Relaxed crystal structures

YInO2 (R-3m), relaxed in r2SCAN:
{"group": "R-3m", "cell": {"a": 3.444, "c": 19.379}, "sites": [["Y", "3a", 0, 0, 0], ["In", "3b", 0, 0, 0.5], ["O", "6c", 0, 0, 0.2752]]}

YInO2 (R-3m), relaxed in r2SCAN:
{"group": "R-3m", "cell": {"a": 3.659, "c": 37.128}, "sites": [["Y", "6c", 0, 0, 0.3729], ["In", "6c", 0, 0, 0.1297], ["O", "6c", 0, 0, 0.3106], ["O", "6c", 0, 0, 0.0756]]}

BaSrO2 (P4/nmm), relaxed in r2SCAN:
{"group": "P4/nmm", "origin": 1, "cell": {"a": 3.793, "c": 10.751}, "sites": [["Ba", "2c", 0, 0.5, 0.1333], ["O", "2c", 0, 0.5, 0.3837], ["Sr", "2c", 0, 0.5, 0.6178], ["O", "2c", 0, 0.5, 0.8572]]}

BaEuO2 (P4/nmm), relaxed in r2SCAN:
{"group": "P4/nmm", "origin": 1, "cell": {"a": 3.749, "c": 10.678}, "sites": [["Ba", "2c", 0, 0.5, 0.1337], ["O", "2c", 0, 0.5, 0.3874], ["Eu", "2c", 0, 0.5, 0.6169], ["O", "2c", 0, 0.5, 0.8492]]}

RaSrO2 (P4/nmm), relaxed in r2SCAN:
{"group": "P4/nmm", "origin": 1, "cell": {"a": 3.854, "c": 11.063}, "sites": [["Ra", "2c", 0, 0.5, 0.1389], ["O", "2c", 0, 0.5, 0.3863], ["Sr", "2c", 0, 0.5, 0.6131], ["O", "2c", 0, 0.5, 0.8401]]}

BaSrO2 (P4mm), relaxed in r2SCAN:
{"group": "P4mm", "cell": {"a": 3.795, "c": 16.117}, "sites": [["Ba", "1a", 0, 0, 0], ["O", "1a", 0, 0, 0.1863], ["Sr", "1a", 0, 0, 0.3444], ["O", "1a", 0, 0, 0.51], ["Sr", "1a", 0, 0, 0.6768], ["O", "1a", 0, 0, 0.8325], ["O", "1b", 0.5, 0.5, 0.9935], ["Ba", "1b", 0.5, 0.5, 0.1781], ["O", "1b", 0.5, 0.5, 0.3425], ["Ba", "1b", 0.5, 0.5, 0.5106], ["O", "1b", 0.5, 0.5, 0.6794], ["Sr", "1b", 0.5, 0.5, 0.8341]]}
